Relaxed structures: R-3m NaHoS2(10-14) on Fd-3m Si(100)

4 cells of NaHoS2(10-14) on 9 of Si(100), with [04-4-1] along [011]; the film is strained by +3.6% and +2.2% in the plane and −1.0% along its normal. The learned potential PET-MAD placed the film on the substrate, for up to three pairs of terminations. DFT then relaxed up to 6 Å on each side of the interface, with the rest of the substrate held and the rest of the film rigid, and the same atoms of each slab alone.

The interface (18 H, 28 Ho, 28 Na, 56 S and 153 Si atoms), relaxed in r2SCAN+rVV10:
283
Lattice="11.5209 0 0 0 11.5209 0 0 0 56" pbc="T T F"
H 1.923 1.66 6.849
H 5.763 1.66 6.849
H 9.603 1.66 6.849
H 1.923 5.5 6.849
H 5.763 5.5 6.849
H 9.603 5.5 6.849
H 1.923 9.34 6.849
H 5.763 9.34 6.849
H 9.603 9.34 6.849
H 1.915 3.691 7.999
H 5.755 3.691 7.999
H 9.595 3.691 7.999
H 1.915 7.531 7.999
H 5.755 7.531 7.999
H 9.595 7.531 7.999
H 1.915 11.371 7.999
H 5.755 11.371 7.999
H 9.595 11.371 7.999
Si 1.92 2.223 8.223
Si 5.76 2.223 8.223
Si 9.6 2.223 8.223
Si 1.92 6.063 8.223
Si 5.76 6.063 8.223
Si 9.6 6.063 8.223
Si 1.92 9.904 8.223
Si 5.76 9.904 8.223
Si 9.6 9.904 8.223
Si 3.839 1.896 9.514
Si 7.679 1.896 9.514
Si 11.52 1.896 9.514
Si 3.839 5.736 9.514
Si 7.679 5.736 9.514
Si 11.52 5.736 9.514
Si 3.839 9.576 9.514
Si 7.679 9.576 9.514
Si 11.52 9.576 9.514
Si 0 3.818 10.871
Si 3.841 3.818 10.871
Si 7.681 3.818 10.871
Si 0 7.658 10.871
Si 3.841 7.658 10.871
Si 7.681 7.658 10.871
Si 0 11.498 10.871
Si 3.841 11.498 10.871
Si 7.681 11.498 10.871
Si 1.92 0.002 12.227
Si 5.76 0.002 12.227
Si 9.6 0.002 12.227
Si 1.92 3.842 12.227
Si 5.76 3.842 12.227
Si 9.6 3.842 12.227
Si 1.92 7.683 12.227
Si 5.76 7.683 12.227
Si 9.6 7.683 12.227
Si 1.92 1.92 13.581
Si 5.76 1.92 13.581
Si 9.601 1.92 13.581
Si 1.92 5.76 13.581
Si 5.76 5.76 13.581
Si 9.601 5.76 13.581
Si 1.92 9.601 13.581
Si 5.76 9.601 13.581
Si 9.601 9.601 13.581
Si 0 1.92 14.939
Si 3.84 1.92 14.939
Si 7.681 1.92 14.939
Si 0 5.76 14.939
Si 3.84 5.76 14.939
Si 7.681 5.76 14.939
Si 0 9.601 14.939
Si 3.84 9.601 14.939
Si 7.681 9.601 14.939
Si 0 0 16.297
Si 3.84 0 16.297
Si 7.681 0 16.297
Si 0 3.84 16.297
Si 3.84 3.84 16.297
Si 7.681 3.84 16.297
Si 0 7.681 16.297
Si 3.84 7.681 16.297
Si 7.681 7.681 16.297
Si 1.92 0 17.654
Si 5.76 0 17.654
Si 9.601 0 17.654
Si 1.92 3.84 17.654
Si 5.76 3.84 17.654
Si 9.601 3.84 17.654
Si 1.92 7.681 17.654
Si 5.76 7.681 17.654
Si 9.601 7.681 17.654
Si 1.92 1.92 19.012
Si 5.76 1.92 19.012
Si 9.601 1.92 19.012
Si 1.92 5.76 19.012
Si 5.76 5.76 19.012
Si 9.601 5.76 19.012
Si 1.92 9.601 19.012
Si 5.76 9.601 19.012
Si 9.601 9.601 19.012
Si 0 1.92 20.37
Si 3.84 1.92 20.37
Si 7.681 1.92 20.37
Si 0 5.76 20.37
Si 3.84 5.76 20.37
Si 7.681 5.76 20.37
Si 0 9.601 20.37
Si 3.84 9.601 20.37
Si 7.681 9.601 20.37
Si 0 0 21.728
Si 3.84 0 21.728
Si 7.681 0 21.728
Si 0 3.84 21.728
Si 3.84 3.84 21.728
Si 7.681 3.84 21.728
Si 0 7.681 21.728
Si 3.84 7.681 21.728
Si 7.681 7.681 21.728
Si 1.92 0 23.085
Si 5.76 0 23.085
Si 9.601 0 23.085
Si 1.92 3.84 23.085
Si 5.76 3.84 23.085
Si 9.601 3.84 23.085
Si 1.92 7.681 23.085
Si 5.76 7.681 23.085
Si 9.601 7.681 23.085
Si 1.92 1.92 24.443
Si 5.76 1.92 24.443
Si 9.601 1.92 24.443
Si 1.92 5.76 24.443
Si 5.76 5.76 24.443
Si 9.601 5.76 24.443
Si 1.92 9.601 24.443
Si 5.76 9.601 24.443
Si 9.601 9.601 24.443
Si 3.849 1.89 25.72
Si 0.005 1.919 25.798
Si 7.66 1.912 25.822
Si 0.003 5.778 25.829
Si 3.849 5.772 25.758
Si 0.006 9.614 25.82
Si 3.851 9.568 25.765
Si 7.662 5.809 25.867
Si 7.667 9.566 25.875
Si 3.808 3.81 26.995
Si 3.828 11.505 27.042
Si 3.89 7.668 27.148
Si 0.055 0.032 27.185
Si 0.026 3.818 27.167
Si 7.593 3.856 27.173
Si 0.033 7.707 27.203
Si 7.628 11.513 27.201
Si 7.656 7.673 27.418
Si 5.644 0.03 28.503
Si 9.599 0.092 28.477
Si 1.993 3.798 28.455
Si 5.604 3.766 28.46
Si 9.564 3.98 28.46
Si 2.006 7.719 28.484
Si 2.013 11.493 28.509
Si 9.747 7.797 28.717
Si 5.64 7.644 28.826
Si 2.725 1.9 29.698
Si 10 2.048 29.652
Si 2.352 5.74 29.683
Si 8.96 5.841 29.737
Si 5.141 1.908 29.782
Si 4.757 5.554 29.771
Si 2.4 9.601 29.829
Si 4.791 9.723 29.765
Si 9.376 9.838 29.967
S 2.155 1.921 31.914
S 5.095 4.91 31.945
S 10.711 10.412 31.862
S 5.257 10.277 32.116
Na 10.909 7.478 32.197
Ho 10.935 1.731 32.319
Ho 2.239 4.747 32.293
Na 8.033 4.681 32.297
S 8.221 1.601 32.386
S 11.046 4.496 32.404
Ho 5.231 7.563 32.387
Ho 8 10.301 32.367
Na 5.319 1.817 32.492
S 2.479 7.447 32.535
S 7.854 7.67 32.475
Na 2.147 10.392 32.462
S 10.925 1.771 35.021
S 2.264 4.666 35.03
Na 2.367 1.728 35.112
Ho 8.159 1.696 35.08
Na 5.25 4.636 35.123
Ho 11.002 4.58 35.087
Ho 2.353 7.426 35.116
Na 8.121 7.466 35.148
S 5.122 7.61 35.063
Ho 5.219 10.34 35.15
Na 10.939 10.276 35.081
S 7.965 10.482 35.074
S 5.345 1.579 35.17
S 8.23 4.445 35.172
S 11.113 7.337 35.17
S 2.479 10.264 35.182
S 8.061 1.745 37.82
S 10.941 4.625 37.82
S 2.301 7.506 37.82
S 5.181 10.386 37.82
S 2.515 1.571 37.941
Ho 5.289 1.656 37.88
Na 11.049 1.657 37.88
Na 2.409 4.538 37.88
S 5.395 4.452 37.941
Ho 8.17 4.536 37.88
S 8.275 7.332 37.941
Na 5.289 7.418 37.88
Ho 11.05 7.417 37.88
S 11.156 10.212 37.941
Ho 2.409 10.297 37.88
Na 8.169 10.298 37.88
Ho 2.447 1.618 40.65
Na 8.207 1.62 40.65
S 5.219 1.708 40.59
Ho 5.327 4.498 40.65
Na 11.087 4.5 40.65
S 8.099 4.588 40.59
Na 2.446 7.38 40.65
Ho 8.207 7.379 40.65
S 10.979 7.468 40.59
S 2.338 10.348 40.59
Na 5.327 10.26 40.65
Ho 11.088 10.259 40.65
S 11.193 1.534 40.711
S 2.553 4.414 40.711
S 5.433 7.294 40.711
S 8.313 10.174 40.711
Na 5.364 1.582 43.42
Ho 11.125 1.581 43.419
S 2.376 1.67 43.359
Ho 2.485 4.461 43.419
S 5.257 4.55 43.359
Na 8.245 4.462 43.42
Ho 5.365 7.341 43.419
Na 11.125 7.342 43.42
S 8.137 7.43 43.359
Na 2.484 10.223 43.42
Ho 8.245 10.221 43.419
S 11.017 10.31 43.359
S 8.351 1.496 43.481
S 11.231 4.376 43.481
S 2.59 7.256 43.481
S 5.471 10.136 43.481
S 5.509 1.444 46.214
Ho 8.303 1.533 46.229
Na 2.509 1.558 46.234
S 11.062 1.652 46.152
S 8.389 4.324 46.214
Na 5.389 4.438 46.234
Ho 11.183 4.414 46.229
S 2.421 4.532 46.152
S 11.269 7.205 46.214
Ho 2.542 7.294 46.229
Na 8.27 7.319 46.234
S 5.301 7.412 46.152
S 2.629 10.085 46.214
Ho 5.422 10.174 46.229
Na 11.15 10.199 46.234
S 8.182 10.292 46.152
Ho 5.364 1.592 48.84
Ho 8.245 4.472 48.84
Ho 11.125 7.352 48.84
Ho 2.484 10.233 48.84
S 8.159 1.673 48.946
S 11.039 4.553 48.946
S 2.398 7.434 48.946
S 5.278 10.314 48.946
Na 11.226 1.492 49.003
Na 2.585 4.372 49.003
Na 5.465 7.252 49.003
Na 8.346 10.133 49.003
S 2.682 1.392 49.099
S 5.562 4.272 49.099
S 8.442 7.152 49.099
S 11.322 10.033 49.099

The strained slab of R-3m NaHoS2(10-14) alone (28 Ho, 28 Na and 56 S atoms), relaxed in r2SCAN+rVV10:
112
Lattice="11.5209 0 0 0 11.5209 0 0 0 30.24" pbc="T T F"
S 2.169 1.895 6.706
S 5.05 4.776 6.706
S 7.929 7.656 6.706
S 10.809 10.537 6.705
Na 5.155 1.8 6.782
Na 8.026 4.68 6.783
Na 10.907 7.56 6.781
Na 2.27 10.449 6.783
S 8.232 1.592 6.855
S 11.113 4.472 6.855
S 2.473 7.351 6.855
S 5.352 10.232 6.855
Ho 11.015 1.69 6.974
Ho 2.376 4.569 6.974
Ho 5.255 7.45 6.974
Ho 8.135 10.33 6.974
Na 2.364 1.704 9.545
Na 5.244 4.586 9.546
Na 8.124 7.465 9.547
Na 11.003 10.347 9.545
S 5.342 1.603 9.633
Ho 8.088 1.736 9.556
S 10.872 1.832 9.567
S 8.222 4.483 9.633
Ho 10.968 4.615 9.556
S 2.232 4.712 9.567
S 11.102 7.363 9.633
Ho 2.327 7.496 9.555
S 5.112 7.593 9.568
S 2.462 10.244 9.633
Ho 5.207 10.376 9.556
S 7.992 10.473 9.567
Ho 5.271 1.679 12.349
Na 11.031 1.681 12.349
S 8.043 1.769 12.289
Na 2.39 4.561 12.349
Ho 8.151 4.56 12.349
S 10.923 4.649 12.289
Na 5.27 7.441 12.349
Ho 11.031 7.44 12.349
S 2.282 7.529 12.289
Ho 2.39 10.32 12.349
Na 8.15 10.322 12.349
S 5.162 10.409 12.289
S 2.496 1.595 12.41
S 5.376 4.475 12.41
S 8.257 7.355 12.41
S 11.137 10.235 12.41
Ho 2.428 1.642 15.119
Na 8.188 1.643 15.119
S 5.2 1.731 15.059
Ho 5.309 4.522 15.119
Na 11.068 4.523 15.119
S 8.08 4.611 15.059
Na 2.428 7.403 15.119
Ho 8.189 7.402 15.119
S 10.96 7.491 15.059
Na 5.308 10.284 15.119
Ho 11.069 10.282 15.119
S 2.32 10.371 15.059
S 11.175 1.557 15.18
S 2.534 4.437 15.18
S 5.414 7.317 15.18
S 8.294 10.197 15.18
S 2.358 1.693 17.829
S 5.238 4.573 17.829
S 8.118 7.453 17.829
S 10.998 10.334 17.829
S 8.332 1.519 17.95
Na 5.346 1.605 17.889
Ho 11.107 1.604 17.888
S 11.212 4.399 17.95
Ho 2.466 4.484 17.888
Na 8.226 4.485 17.889
S 2.572 7.279 17.95
Ho 5.346 7.364 17.888
Na 11.106 7.366 17.889
Na 2.466 10.246 17.889
S 5.452 10.16 17.95
Ho 8.226 10.244 17.888
S 11.043 1.675 20.621
S 2.402 4.555 20.621
S 5.283 7.435 20.621
S 8.163 10.316 20.621
S 5.49 1.467 20.683
Na 2.49 1.581 20.704
Ho 8.284 1.557 20.698
S 8.37 4.348 20.683
Ho 11.164 4.437 20.698
Na 5.371 4.462 20.704
S 11.251 7.228 20.683
Ho 2.523 7.317 20.698
Na 8.251 7.342 20.704
S 2.61 10.108 20.683
Ho 5.404 10.197 20.698
Na 11.131 10.222 20.704
Ho 5.346 1.615 23.309
Ho 8.226 4.495 23.309
Ho 11.106 7.376 23.309
Ho 2.466 10.256 23.309
S 8.14 1.697 23.415
S 11.02 4.577 23.415
S 2.379 7.457 23.415
S 5.26 10.337 23.415
Na 11.207 1.515 23.472
Na 2.567 4.395 23.472
Na 5.447 7.276 23.472
Na 8.327 10.156 23.472
S 2.663 1.415 23.568
S 5.543 4.295 23.568
S 8.423 7.176 23.568
S 11.303 10.056 23.568
